Relaxed surfaces of Lu5Si4 (P41212)

Miller indices refer to the conventional cell with roughly a = 7.5 Å, c = 13.7 Å. A slab's termination, or an adsorbate's site, needn't be the most stable one. Unless it was free, the lattice is the bulk crystal's, which may come from another functional.

A (110) slab (40 Lu and 32 Si atoms), relaxed in r2SCAN:
72
Lattice="10.5823 0 0 0 13.5672 0 0 0 25.8223" pbc="T T F"
Lu 1.89 3.11 7.693
Si 3.333 7.783 8.147
Si 7.236 5.79 8.22
Lu 4.589 5.272 8.437
Lu 6.062 8.365 8.387
Lu 0.664 8.561 8.39
Lu 9.825 4.916 8.59
Si 1.855 5.914 8.866
Si 10.241 2.093 8.966
Si 8.706 7.522 9.012
Si 4.062 2.567 9.255
Si 0.489 11.191 9.349
Lu 5.271 13.564 9.259
Si 6.432 10.998 9.401
Lu 1.851 0.441 9.639
Lu 7.207 2.964 9.612
Lu 3.391 10.617 9.605
Lu 8.752 12.946 9.643
Lu 8.66 9.658 10.909
Lu 1.944 3.943 11.02
Si 4.968 4.447 11.062
Lu 7.1 6.375 11.144
Lu 10.573 6.824 11.129
Lu 3.436 7.3 11.065
Si 5.629 9.216 11.062
Si 1.265 9.326 11.085
Si 9.203 4.394 11.231
Si 7.123 0.869 11.524
Si 3.492 12.771 11.559
Lu 9.854 1.753 11.924
Lu 0.735 11.95 12.015
Lu 4.528 1.797 12.055
Lu 6.079 11.868 12.126
Si 1.882 1.058 12.537
Si 8.709 12.639 12.571
Lu 7.158 3.393 12.912
Lu 3.425 10.177 12.91
Si 1.873 5.855 13.251
Si 8.701 7.842 13.286
Lu 4.504 5.084 13.696
Lu 9.847 5.166 13.808
Lu 6.055 8.581 13.767
Lu 0.728 8.536 13.898
Si 7.09 5.987 14.264
Si 3.46 7.653 14.298
Si 1.379 11.178 14.591
Lu 0.009 0.041 14.693
Si 9.317 2.543 14.738
Lu 3.482 13.158 14.678
Lu 7.146 0.516 14.757
Si 4.953 2.433 14.761
Lu 8.639 10.726 14.803
Si 5.614 11.231 14.761
Lu 1.923 2.874 14.914
Lu 7.191 3.833 16.217
Lu 1.831 6.162 16.18
Lu 8.731 7.225 16.184
Lu 3.375 9.747 16.21
Si 4.15 4.214 16.421
Si 10.093 4.407 16.473
Lu 5.311 6.781 16.564
Si 6.52 9.351 16.568
Si 1.876 0.739 16.811
Si 0.341 8.876 16.856
Si 8.727 12.698 16.956
Lu 0.757 11.7 17.232
Lu 4.52 1.581 17.435
Lu 9.918 1.777 17.432
Lu 5.993 12.055 17.385
Si 3.346 12.574 17.602
Si 7.25 0.999 17.676
Lu 8.692 9.893 18.129

A (302) slab (100 Lu and 80 Si atoms), relaxed in r2SCAN:
180
Lattice="7.4828 0 0 0 43.3659 0 0 0 26.1064" pbc="T T F"
Lu 0.032 4.609 7.523
Lu 0.982 7.991 7.719
Lu 6.482 29.781 7.744
Si 0.316 1.772 7.817
Si 6.147 19.592 7.764
Lu 0.025 11.482 7.932
Si 2.347 23.355 7.95
Lu 5.112 2.418 8.082
Si 6.207 26.951 8.076
Lu 6.002 34.863 8.058
Lu 3.645 5.59 8.298
Lu 1.421 27.63 8.332
Si 1.704 33.913 8.326
Lu 2.495 38.417 8.298
Lu 2.677 30.9 8.358
Si 5.216 32.163 8.397
Si 3.319 35.658 8.446
Si 6.842 37.565 8.442
Lu 4.887 9.061 8.503
Si 1.196 13.965 8.522
Si 4.661 15.642 8.532
Si 5.22 39.305 8.542
Lu 3.717 12.627 8.619
Lu 7.227 17.09 8.574
Lu 3.829 18.295 8.613
Lu 1.024 20.885 8.69
Lu 4.789 21.93 8.696
Si 1.681 41.141 8.652
Lu 6.633 42.577 8.699
Lu 2.574 0.348 8.825
Si 2.093 3.197 8.785
Si 4.291 28.282 8.92
Si 6.391 6.762 9.026
Si 2.242 10.153 9.041
Lu 7.44 24.499 8.971
Lu 3.918 25.451 8.978
Si 5.942 4.447 9.964
Si 2.616 7.884 10.038
Lu 0.06 32.568 9.957
Lu 6.433 14.21 10.125
Lu 1.01 36.002 10.075
Si 5.937 11.361 10.237
Si 0.512 29.695 10.158
Lu 7.433 39.558 10.242
Si 4.842 0.54 10.418
Si 1.556 18.445 10.386
Lu 3.697 33.596 10.479
Lu 2.589 15.378 10.586
Si 5.201 16.772 10.648
Lu 6.108 19.521 10.592
Si 3.342 20.343 10.645
Lu 4.765 37.066 10.575
Lu 3.819 40.646 10.631
Lu 7.466 2.067 10.69
Si 7.023 22.221 10.7
Lu 5.126 30.44 10.651
Lu 2.451 23.08 10.785
Si 1.637 25.849 10.841
Si 1.154 42.218 10.755
Lu 1.064 5.569 10.853
Lu 1.286 12.196 10.858
Si 5.257 24.004 10.895
Lu 3.691 3.12 11.035
Lu 7.434 9.071 11.027
Lu 6.538 27.308 10.966
Si 2.219 31.175 11.196
Lu 4.78 6.708 11.3
Lu 2.771 28.353 11.328
Si 6.356 34.769 11.337
Si 4.133 12.925 11.405
Si 2.221 38.249 11.376
Lu 3.745 10.153 11.518
Lu 0.047 17.117 12.306
Lu 6.356 42.428 12.317
Lu 1.072 20.572 12.434
Si 5.977 32.537 12.405
Si 2.591 36.017 12.464
Si 0.381 14.314 12.58
Lu 7.452 24.244 12.611
Si 5.945 39.54 12.573
Lu 3.657 18.199 12.693
Lu 2.668 0.169 12.818
Si 1.534 3.288 12.803
Si 5.221 1.594 12.908
Lu 4.807 21.723 12.854
Lu 6.103 4.268 12.963
Si 7.051 6.956 13.034
Lu 5.051 15.056 13.015
Lu 3.842 25.298 13.029
Si 4.948 28.581 13.018
Si 3.31 5.088 13.073
Lu 2.362 7.776 13.144
Si 1.207 26.828 13.088
Lu 0.1 30.112 13.078
Lu 1.309 40.354 13.091
Si 1.48 10.45 13.199
Si 5.276 8.755 13.303
Lu 6.41 11.875 13.288
Lu 1.065 33.687 13.253
Lu 7.398 37.211 13.413
Si 2.203 15.87 13.534
Lu 3.71 31.166 13.495
Si 4.123 41.096 13.526
Si 6.332 19.393 13.643
Si 2.235 22.873 13.701
Lu 4.813 34.838 13.673
Lu 2.614 12.982 13.79
Lu 3.789 38.292 13.8
Lu 0.004 1.891 14.589
Si 5.962 17.16 14.73
Si 0.391 42.485 14.701
Lu 1.039 5.336 14.806
Si 2.615 20.64 14.77
Lu 6.513 27.057 14.778
Si 5.961 24.235 14.911
Lu 3.693 2.973 15.079
Lu 7.432 8.924 15.072
Lu 2.797 28.102 15.14
Si 1.515 31.406 15.211
Lu 5.027 43.213 15.248
Lu 4.805 6.474 15.253
Si 5.379 29.56 15.265
Lu 6.193 32.329 15.322
Lu 3.725 9.977 15.416
Si 4.895 13.192 15.352
Si 3.282 33.189 15.406
Lu 0.077 14.764 15.476
Lu 1.024 18.343 15.532
Lu 1.385 24.969 15.455
Si 7.084 35.067 15.461
Lu 2.367 35.889 15.514
Si 1.459 38.638 15.458
Lu 6.331 40.032 15.52
Lu 7.439 21.814 15.627
Si 1.101 11.504 15.688
Si 5.298 36.965 15.72
Si 2.196 0.683 15.869
Lu 3.691 15.852 15.864
Si 4.254 25.715 15.949
Lu 4.751 19.408 16.032
Lu 2.692 41.2 15.981
Si 6.357 4.16 16.068
Si 2.201 7.596 16.142
Lu 3.802 22.842 16.15
Si 5.983 1.89 17.065
Si 2.649 5.281 17.08
Lu 0.176 29.958 17.129
Lu 3.698 30.91 17.136
Si 0.549 27.128 17.186
Si 5.834 8.847 17.321
Lu 6.316 11.696 17.282
Lu 2.892 12.833 17.407
Lu 1.047 33.479 17.411
Lu 4.766 34.524 17.416
Si 5.423 14.269 17.454
Lu 0.088 37.114 17.493
Lu 3.486 38.32 17.532
Lu 7.459 42.782 17.488
Lu 1.145 2.982 17.603
Si 1.479 16.105 17.564
Si 0.919 39.767 17.575
Si 4.938 41.445 17.584
Si 3.101 17.844 17.665
Si 7.061 19.752 17.661
Si 1.475 23.247 17.709
Lu 6.419 24.51 17.749
Lu 7.386 6.454 17.808
Lu 6.236 16.993 17.809
Si 5.445 21.496 17.781
Lu 5.163 27.779 17.774
Lu 1.37 9.625 18.024
Lu 2.26 20.546 18.049
Si 2.466 28.458 18.03
Lu 3.767 0.562 18.175
Si 6.088 32.055 18.156
Si 4.057 10.272 18.289
Si 2.406 35.817 18.343
Lu 4.724 4.052 18.387
Lu 2.741 25.628 18.363
Lu 3.773 7.435 18.583

A (101) slab (40 Lu and 32 Si atoms), relaxed in r2SCAN:
72
Lattice="7.4828 0 0 0 15.4939 0 0 0 28.2276" pbc="T T F"
Si 6.138 3.637 7.7
Si 4.698 15.153 7.805
Lu 7.191 1.106 8.13
Lu 3.819 2.211 8.313
Si 2.319 7.18 8.475
Lu 1.015 4.672 8.847
Lu 4.769 5.725 9.02
Lu 6.42 13.374 9.025
Si 6.162 10.562 9.092
Lu 1.378 11.167 9.449
Lu 7.408 8.09 9.659
Lu 2.665 14.417 9.736
Lu 3.889 9.031 9.827
Si 5.203 0.33 10.083
Si 1.593 2.034 10.105
Si 4.266 11.796 10.113
Lu 6.091 3.046 10.506
Si 3.333 3.82 10.696
Si 7.007 5.642 11.064
Lu 2.433 6.476 11.28
Si 5.242 7.367 11.531
Si 0.454 13.017 11.478
Lu 0.061 0.362 11.683
Si 1.584 9.158 11.701
Lu 6.479 10.512 12.013
Lu 5.089 13.698 12.077
Lu 3.672 1.358 12.315
Lu 1.084 3.756 12.485
Lu 2.734 11.548 12.474
Si 2.211 14.366 12.66
Lu 4.803 4.815 13.116
Lu 7.437 7.319 13.265
Si 6.354 2.401 13.425
Lu 3.798 8.314 13.818
Si 1.156 9.825 14.044
Si 5.96 -0.001 14.103
Si 2.219 5.817 14.124
Si 4.898 11.485 14.184
Lu 0.056 12.995 14.41
Si 2.613 3.415 14.803
Lu 3.695 13.99 14.962
Lu 1.061 1 15.112
Si 5.953 6.943 15.567
Lu 4.825 2.06 15.743
Lu 6.475 9.761 15.753
Lu 7.414 4.457 15.913
Lu 1.348 7.611 16.151
Lu 2.738 10.798 16.214
Lu 3.803 5.453 16.544
Si 5.326 12.151 16.527
Si 1.501 13.943 16.696
Si 4.196 8.293 16.75
Lu 6.175 14.833 16.948
Si 3.266 0.173 17.164
Si 7.074 1.995 17.532
Lu 2.349 2.769 17.722
Si 5.335 3.781 18.122
Si 1.461 5.486 18.144
Si 0.524 9.513 18.115
Lu 0.147 12.279 18.4
Lu 6.407 6.893 18.492
Lu 3.666 13.22 18.569
Lu 5.12 10.142 18.779
Si 2.42 10.748 19.135
Lu 1.028 0.09 19.208
Lu 2.679 7.935 19.203
Lu 4.756 1.144 19.381
Si 6.061 14.13 19.753
Lu 0.077 3.604 19.915
Lu 3.449 4.71 20.097
Si 0.957 6.156 20.422
Si 2.397 2.178 20.528

A (115) slab (100 Lu and 80 Si atoms), relaxed in r2SCAN with the first 59 atoms held:
180
Lattice="10.5823 0 0 5.2912 29.7318 0 0 0 26.9338" pbc="T T F"
Si 7.169 2.181 11.349
Si 9.292 5.699 11.337
Lu 13.97 23.54 11.346
Lu 8.722 15.925 11.439
Lu 10.582 29.528 11.503
Lu 1.903 5.846 11.628
Si 6.582 23.691 11.636
Si 12.441 12.46 11.681
Si 10.88 23.721 11.738
Si 8.724 27.269 11.711
Lu 4.565 2.934 11.771
Lu 9.808 2.915 11.839
Lu 1.86 0.026 11.969
Si 13.995 26.337 12.07
Lu 13.978 20.251 12.449
Si 3.413 14.164 12.827
Lu 7.151 10.743 12.929
Lu 9.856 7.836 13.127
Lu 4.517 7.854 13.059
Si 8.724 13.232 13.187
Si 10.88 16.78 13.16
Si 12.441 28.041 13.217
Lu 7.195 4.923 13.27
Si 6.582 16.81 13.262
Lu 10.582 10.973 13.395
Si 1.878 8.588 13.549
Lu 8.722 24.576 13.459
Si 4.001 5.071 13.561
Si 10.285 5.136 13.646
Lu 3.388 16.961 13.552
Lu 6.065 21.659 13.603
Lu 11.309 21.725 13.628
Si 10.285 0.925 13.667
Lu 1.895 3.031 13.656
Lu 6.018 14.068 13.684
Lu 11.356 14.134 13.709
Si 4.001 0.99 13.751
Lu 8.679 18.832 13.76
Si 7.169 27.205 13.763
Lu 3.431 11.217 13.853
Lu 5.291 24.82 13.917
Lu 7.195 1.138 14.043
Si 7.15 7.752 14.096
Si 11.873 18.983 14.05
Si 14.015 22.561 14.125
Si 5.588 19.013 14.153
Lu 15.147 27.957 14.185
Lu 9.808 27.939 14.253
Lu 12.443 25.05 14.383
Si 8.704 21.629 14.485
Lu 8.687 15.542 14.863
Si 8.704 9.456 15.242
Lu 1.86 6.035 15.343
Lu 4.565 3.128 15.541
Lu 9.808 3.146 15.474
Si 3.432 8.524 15.602
Si 5.588 12.072 15.574
Si 7.15 23.333 15.631
Si 11.873 12.102 15.677
Lu 14.141 29.521 7.721
Lu 4.471 17.315 8.245
Lu 9.874 17.218 8.257
Si 13.943 23.419 8.329
Lu 7.104 20.125 8.409
Si 8.654 22.522 8.393
Si 6.392 26.411 8.423
Si 10.904 26.384 8.41
Si 7.187 7.323 8.489
Lu 10.471 20.4 8.476
Lu 0.903 1.422 8.732
Lu 12.476 12.501 8.721
Si 4.092 14.55 8.697
Lu 7.292 14.479 8.707
Si 12.443 18.286 8.664
Lu 6.015 1.532 8.808
Lu 6.003 23.634 8.78
Lu 11.332 23.664 8.83
Lu 3.46 4.191 8.858
Si 1.89 6.644 8.925
Si 10.161 14.639 8.94
Lu 13.987 26.218 8.919
Lu 10.666 4.496 8.95
Si 4.166 10.418 8.98
Si 10.174 10.421 8.958
Lu 8.651 28.233 9.044
Si 8.775 2.179 9.117
Si 11.927 28.454 9.094
Lu 7.171 10.225 9.199
Si 7.142 17.224 9.213
Lu 14.024 20.704 9.171
Lu 4.472 7.643 9.267
Lu 9.868 7.68 9.263
Si 5.63 28.501 9.341
Lu 7.119 4.669 9.728
Si 3.467 1.237 9.753
Lu 8.669 25.011 9.828
Si 8.728 18.843 10.378
Lu 12.455 15.472 10.451
Lu 9.788 12.579 10.637
Lu 1.928 9.664 10.749
Lu 4.577 12.573 10.655
Si 1.828 2.994 10.834
Si 3.402 17.976 10.776
Si 5.656 21.555 10.756
Si 11.781 21.554 10.837
Lu 5.248 15.714 10.974
Si 9.276 9.758 11.142
Lu 14.036 29.293 11.08
Lu 7.155 7.698 11.223
Si 4.995 9.819 11.201
Si 7.154 13.336 11.211
Lu 8.696 21.643 11.214
Lu 6.025 26.435 11.226
Lu 11.352 26.379 11.186
Si 4.936 5.672 11.289
Lu 11.307 18.805 11.275
Lu 6.038 18.865 11.285
Lu 1.895 0.267 15.658
Lu 5.301 6.237 15.816
Lu 14.048 19.852 15.877
Si 4.933 0.39 16.015
Si 9.364 0.374 15.966
Si 7.178 3.942 15.994
Lu 8.677 12.248 15.965
Lu 11.333 16.924 16.028
Lu 6.017 16.986 16.036
Lu 6.048 9.415 16.098
Lu 11.313 9.378 16.063
Lu 3.404 14.151 16.1
Si 12.453 22.447 16.096
Si 10.293 25.978 16.113
Lu 12.461 28.107 16.091
Si 14.566 26.036 16.169
Lu 10.546 20.076 16.338
Lu 8.704 6.529 16.366
Si 1.825 3.126 16.517
Si 6.487 14.234 16.478
Si 8.695 17.813 16.54
Si 10.949 14.233 16.557
Lu 7.223 26.135 16.554
Lu 4.499 23.212 16.678
Lu 9.876 23.22 16.654
Si 3.442 16.946 16.939
Lu 7.172 20.319 16.862
Lu 3.375 10.797 17.49
Lu 7.099 1.384 17.571
Si 3.408 4.785 17.609
Si 10.96 7.358 17.909
Si 8.684 3.79 18.017
Lu 9.768 28.155 18.047
Si 6.538 7.39 18.125
Si 12.443 18.567 18.098
Lu 12.47 25.576 18.114
Lu 15.178 28.114 18.052
Lu 8.735 15.05 18.153
Lu 10.641 1.582 18.336
Lu 3.337 7.562 18.257
Si 4.892 25.372 18.349
Si 9.461 25.379 18.329
Lu 3.463 1.876 18.447
Si 4.879 21.152 18.374
Si 7.188 29.175 18.372
Lu 8.7 9.447 18.459
Lu 6.037 12.117 18.484
Lu 11.301 12.155 18.539
Lu 6.035 4.586 18.551
Lu 11.285 4.748 18.564
Si 7.166 17.495 18.641
Si 9.394 21.241 18.614
Lu 12.593 21.311 18.603
Lu 7.192 23.295 18.588
Lu 5.186 15.388 18.841
Si 12.491 28.47 18.825
Si 5.586 9.412 18.89
Si 11.722 9.402 18.853
Si 3.363 13.279 18.923
Lu 12.399 15.672 18.909
Si 8.653 12.308 18.957
Lu 9.773 18.472 19.067
Lu 4.595 18.571 19.053

A (110) slab (40 Lu and 32 Si atoms), relaxed in r2SCAN with the first 34 atoms held:
72
Lattice="10.5823 0 0 0 13.5672 0 0 0 25.5251" pbc="T T F"
Si 4.994 4.343 11.033
Lu 7.151 6.264 11.008
Lu 0 6.784 11.016
Lu 3.431 7.303 11.008
Si 5.588 9.224 11.033
Lu 1.903 3.911 11.051
Si 9.292 4.238 11.052
Si 1.291 9.329 11.052
Lu 8.679 9.656 11.051
Si 7.15 0.846 11.621
Si 3.432 12.721 11.621
Lu 9.856 1.67 12.137
Lu 0.727 11.897 12.137
Lu 4.517 1.722 12.185
Lu 6.065 11.845 12.185
Si 1.878 0.951 12.614
Si 8.704 12.616 12.614
Lu 7.186 3.392 12.911
Lu 3.396 10.175 12.911
Si 1.878 5.832 13.208
Si 8.704 7.735 13.208
Lu 4.517 5.062 13.638
Lu 6.065 8.505 13.638
Lu 9.856 5.114 13.685
Lu 0.727 8.454 13.685
Si 7.15 5.937 14.202
Si 3.432 7.63 14.202
Lu 0 0 14.806
Si 4.994 2.441 14.789
Si 9.292 2.546 14.77
Lu 1.903 2.872 14.771
Lu 8.679 10.695 14.771
Si 1.291 11.022 14.77
Si 5.588 11.127 14.789
Lu 1.911 3.06 7.752
Lu 8.671 10.507 7.752
Si 7.234 5.836 8.12
Si 3.348 7.731 8.12
Lu 9.818 5.013 8.398
Lu 4.598 5.227 8.421
Lu 5.985 8.34 8.421
Lu 0.764 8.555 8.398
Si 1.859 5.861 8.839
Si 8.723 7.706 8.839
Si 10.274 2.282 9.216
Si 0.308 11.285 9.216
Lu 5.291 0 9.297
Si 4.069 2.556 9.376
Si 6.514 11.011 9.376
Lu 7.198 2.924 9.595
Lu 3.384 10.643 9.595
Lu 1.812 0.447 9.704
Lu 8.771 13.12 9.704
Lu 7.151 0.511 14.749
Lu 3.431 13.056 14.749
Lu 1.827 6.197 16.104
Lu 8.755 7.37 16.104
Lu 7.206 3.883 16.227
Lu 3.377 9.684 16.227
Si 4.148 4.191 16.378
Si 10.081 4.51 16.432
Si 0.501 9.057 16.432
Si 6.434 9.376 16.378
Lu 5.291 6.784 16.457
Si 1.876 0.716 16.864
Si 8.707 12.851 16.864
Lu 4.511 1.565 17.445
Lu 9.919 1.862 17.439
Lu 0.664 11.705 17.439
Lu 6.071 12.002 17.445
Si 7.233 1.04 17.65
Si 3.35 12.527 17.65

A (221) slab (80 Lu and 64 Si atoms), relaxed in r2SCAN with the first 66 atoms held:
144
Lattice="10.5823 0 0 5.2912 27.6455 0 0 0 25.1079" pbc="T T F"
Si 8.724 25.037 10.736
Lu 3.388 9.128 10.844
Si 6.582 9.449 10.905
Si 10.88 9.549 10.944
Si 7.169 17.971 10.975
Lu 1.903 2.17 11.087
Lu 6.018 24.129 11.085
Lu 11.356 24.069 11.122
Si 12.441 26.698 11.059
Si 9.292 2.49 11.151
Si 4.994 2.597 11.152
Lu 9.808 17.133 11.249
Lu 8.722 11.43 11.336
Lu 4.565 17.175 11.306
Si 13.995 19.839 11.34
Lu 5.291 11.941 11.428
Lu 7.151 4.487 11.495
Lu 12.443 12.449 11.535
Lu 8.687 22.291 11.515
Lu 10.582 4.996 11.602
Lu 3.431 5.507 11.694
Si 13.995 24.743 11.69
Lu 15.147 27.407 11.724
Lu 9.808 27.449 11.781
Si 10.285 14.34 11.878
Si 4.001 14.446 11.879
Lu 7.195 14.767 11.943
Lu 6.018 20.453 11.945
Lu 11.356 20.513 11.908
Si 12.441 17.884 11.971
Si 5.588 7.388 12.086
Si 11.873 7.487 12.125
Si 7.169 26.611 12.055
Lu 8.679 7.808 12.186
Si 8.724 19.546 12.295
Lu 7.186 1.304 12.813
Si 3.432 10.707 13.332
Lu 13.97 22.445 13.44
Si 6.582 22.766 13.501
Si 10.88 22.865 13.541
Si 1.878 3.642 13.572
Lu 6.065 9.74 13.718
Lu 11.309 9.8 13.682
Si 7.15 12.369 13.656
Lu 12.486 15.486 13.684
Si 9.292 15.806 13.748
Si 4.994 15.913 13.749
Lu 4.517 2.804 13.846
Lu 9.856 2.846 13.902
Si 8.704 5.51 13.936
Lu 8.722 24.746 13.933
Lu 5.291 25.257 14.024
Lu 3.396 7.962 14.112
Lu 7.151 17.804 14.092
Lu 12.443 25.766 14.132
Lu 10.582 18.312 14.199
Si 8.704 10.414 14.287
Lu 9.856 13.078 14.321
Lu 14.013 18.823 14.29
Lu 4.517 13.12 14.377
Si 4.994 0.011 14.475
Si 9.292 0.117 14.476
Lu 1.903 0.438 14.54
Lu 11.309 6.124 14.542
Lu 6.065 6.184 14.505
Si 7.15 3.555 14.567
Lu 1.908 1.917 7.681
Si 11.77 23.766 8.329
Si 5.757 23.894 8.328
Si 8.657 11.679 8.388
Lu 8.733 23.476 8.411
Lu 5.995 10.758 8.469
Lu 11.333 10.774 8.474
Si 4.123 16.9 8.53
Si 10.145 17.058 8.513
Si 7.228 4.579 8.565
Lu 9.814 3.693 8.701
Lu 4.6 3.929 8.74
Si 12.468 13.262 8.719
Lu 7.251 16.529 8.693
Lu 10.568 26.272 8.659
Lu 8.64 8.941 8.849
Lu 5.308 19.375 8.771
Si 10.258 0.829 8.886
Si 3.34 6.426 8.927
Lu 14.066 25.562 8.908
Lu 4.547 14.176 9.101
Lu 9.839 14.166 9.083
Lu 12.43 18.851 9.09
Lu 7.094 26.603 9.088
Si 4.068 1.134 9.181
Si 3.402 11.495 9.223
Si 1.857 4.471 9.268
Lu 5.978 7.036 9.28
Lu 11.338 7.214 9.284
Lu 8.77 19.711 9.282
Si 7.17 13.306 9.435
Si 10.938 21.7 9.371
Si 6.609 21.822 9.44
Lu 7.219 1.451 9.478
Lu 13.996 22.2 9.593
Si 8.709 6.179 9.716
Lu 12.468 15.713 10.004
Si 12.437 12.243 14.547
Si 5.556 20.749 14.729
Si 3.47 5.197 14.81
Si 11.829 20.858 14.759
Lu 8.665 21.165 14.796
Lu 7.173 14.539 15.624
Si 13.997 24.117 15.946
Lu 8.709 8.032 16.023
Lu 7.217 1.143 16.149
Si 11.901 8.404 16.203
Si 12.453 16.957 16.183
Si 7.173 25.661 16.184
Si 5.651 8.545 16.251
Lu 3.459 10.53 16.335
Lu 6.035 23.045 16.346
Si 4.147 1.453 16.359
Si 8.684 18.766 16.401
Lu 11.284 23.261 16.367
Si 10.085 1.748 16.507
Lu 1.835 3.484 16.493
Lu 7.134 11.395 16.535
Lu 4.533 16.081 16.544
Lu 9.835 16.077 16.523
Lu 8.788 4.649 16.698
Si 8.64 23.799 16.678
Lu 13.921 21.33 16.801
Lu 5.306 3.963 16.925
Lu 10.592 10.855 16.851
Lu 12.52 13.684 16.866
Si 7.169 16.993 16.906
Lu 9.814 26.354 16.953
Lu 15.203 26.609 16.985
Si 4.835 13.181 17.105
Si 9.415 13.343 17.091
Si 12.53 25.744 17.077
Lu 3.441 6.71 17.178
Si 13.942 18.587 17.226
Lu 6.035 19.48 17.169
Lu 11.272 19.499 17.171
Si 11.09 6.258 17.292
Si 6.48 6.476 17.296

A (106) slab (100 Lu and 80 Si atoms), relaxed in r2SCAN:
180
Lattice="7.4828 0 0 0 46.9021 0 0 0 27.0528" pbc="T T F"
Lu 0.023 0.405 7.763
Si 1.974 45.512 7.932
Si 1.362 2.876 7.988
Lu 0.053 43.517 8.11
Si 4.595 31.071 8.312
Lu 0.968 9.59 8.543
Lu 6.05 3.169 8.566
Si 6.558 7.754 8.633
Lu 6.554 33.049 8.625
Si 5.406 41.302 8.693
Lu 1.001 5.693 8.775
Si 7.015 11.994 8.752
Lu 4.741 38.419 8.787
Lu 3.717 43.649 8.845
Lu 3.628 0.668 8.942
Si 4.998 35.373 8.853
Lu 6.59 29.055 8.978
Si 1.866 16.884 9.068
Lu 2.413 12.361 9.348
Si 5.865 45.439 9.275
Si 3.258 3.627 9.364
Lu 7.366 18.823 9.452
Lu 7.389 14.773 9.59
Lu 1.621 24.092 9.584
Lu 2.896 33.205 9.616
Lu 4.745 6.077 9.653
Si 1.51 21.107 9.718
Si 1.076 27.113 9.696
Lu 2.774 29.339 9.666
Lu 4.93 9.803 9.765
Si 2.127 38.39 9.937
Si 2.582 7.727 10.045
Lu 0.112 40.193 10.006
Si 0.572 31.169 10.113
Lu 0.072 36.267 10.131
Si 5.22 12.853 10.191
Si 6.27 0.762 10.302
Si 1.5 42.567 10.282
Lu 3.717 15.239 10.364
Lu 3.577 18.98 10.445
Si 4.237 24.073 10.529
Lu 1.003 2.332 10.744
Lu 6.37 25.885 10.775
Lu 1.017 45.498 10.762
Si 6.956 4.674 10.947
Si 5.942 16.865 10.894
Lu 6.099 42.942 10.944
Lu 6.468 21.93 10.984
Lu 5.162 31.257 10.995
Si 5.345 34.161 10.957
Si 2.242 9.945 11.081
Si 4.946 28.307 11.094
Lu 3.701 36.529 11.107
Lu 3.665 40.531 11.118
Si 5.942 38.271 11.44
Lu 7.438 7.645 11.51
Lu 7.427 11.577 11.49
Lu 2.428 5.19 11.695
Si 1.605 13.923 11.705
Si 3.307 43.403 11.71
Lu 4.781 2.682 11.828
Lu 1.301 16.975 11.772
Si 1.106 19.946 11.818
Si 2.294 31.284 11.821
Lu 2.743 26.238 11.909
Lu 4.797 45.844 11.86
Lu 2.703 22.26 12.032
Si 2.597 0.54 12.209
Lu 0.114 29.108 12.242
Lu 0.157 33.078 12.207
Si 0.471 24.052 12.274
Si 5.243 5.617 12.444
Si 1.508 35.426 12.444
Lu 3.824 7.986 12.6
Lu 3.827 11.891 12.602
Si 4.11 16.997 12.57
Si 6.339 40.497 12.623
Si 5.983 9.705 12.876
Lu 6.317 18.854 12.878
Lu 1.066 38.347 12.931
Lu 6.468 14.716 12.97
Lu 1.029 42.114 13.017
Si 7.062 44.542 13.135
Lu 5.12 24.128 13.191
Si 5.309 27.077 13.179
Lu 6.138 35.821 13.164
Si 2.23 2.743 13.321
Si 4.909 21.189 13.277
Lu 3.701 29.479 13.334
Lu 3.696 33.395 13.282
Lu 7.443 4.421 13.718
Si 5.971 31.158 13.732
Lu 7.438 0.506 13.771
Si 1.167 12.711 13.776
Si 1.568 6.824 13.873
Lu 1.378 9.773 13.861
Si 3.321 36.261 13.918
Lu 2.397 44.981 13.889
Lu 4.77 38.689 14.036
Lu 2.727 19.185 14.083
Lu 4.807 42.455 14.121
Lu 2.575 15.046 14.175
Si 2.242 24.196 14.177
Si 2.597 40.305 14.429
Si 0.368 16.904 14.482
Lu 0.086 22.01 14.45
Lu 0.083 25.915 14.453
Si 1.502 28.284 14.609
Si 5.249 45.376 14.609
Lu 3.899 0.823 14.846
Lu 3.855 4.793 14.811
Si 4.213 9.849 14.779
Si 6.339 33.36 14.844
Lu 6.445 11.641 15.021
Lu 6.484 7.663 15.144
Si 6.036 2.617 15.232
Si 4.847 13.955 15.235
Lu 1.039 31.219 15.225
Lu 1.055 34.958 15.193
Lu 5.042 16.926 15.281
Si 5.346 19.978 15.348
Si 7.048 37.4 15.342
Lu 6.169 28.71 15.358
Lu 3.696 26.255 15.543
Lu 3.686 22.323 15.562
Si 2.201 42.532 15.613
Lu 7.407 40.272 15.934
Lu 7.442 44.274 15.945
Si 1.204 5.594 15.959
Si 5.983 23.956 15.972
Lu 1.421 2.643 16.058
Lu 2.727 11.971 16.069
Si 3.214 29.226 16.105
Lu 2.358 37.861 16.109
Si 1.604 46.641 16.096
Si 2.2 17.036 16.159
Lu 2.628 8.015 16.277
Lu 4.744 31.569 16.309
Lu 4.758 35.304 16.291
Si 0.495 9.828 16.524
Lu 7.318 14.921 16.608
Lu 7.458 18.661 16.689
Si 2.529 33.138 16.751
Si 5.241 38.236 16.77
Si 4.313 2.731 16.939
Si 1.478 21.048 16.862
Lu 3.813 44.536 16.921
Si 6.323 26.174 17.008
Lu 3.854 40.61 17.046
Si 5.869 42.413 17.116
Si 5.251 12.794 17.335
Lu 1.189 24.098 17.288
Lu 6.638 0.696 17.437
Lu 6.515 4.561 17.387
Si 4.817 6.788 17.357
Lu 1.003 27.823 17.4
Lu 5.362 9.808 17.468
Lu 3.647 19.127 17.463
Lu 3.625 15.077 17.601
Lu 6.154 21.539 17.705
Si 6.999 30.273 17.688
Si 2.124 35.363 17.778
Si 5.607 17.017 17.985
Lu 2.849 4.845 18.075
Lu 7.37 33.232 18.111
Lu 7.458 37.154 18.208
Si 1.257 45.43 18.2
Si 3.274 21.907 18.301
Lu 4.743 28.207 18.277
Lu 0.999 42.383 18.266
Lu 2.813 0.852 18.428
Si 2.817 26.146 18.419
Si 1.665 39.501 18.36
Lu 4.71 24.311 18.51
Lu 2.309 30.731 18.487
Si 0.853 2.829 18.741
Lu 3.795 37.285 18.942
Si 5.104 31.024 19.065
Si 5.715 35.29 19.12
Lu 3.765 33.496 19.289
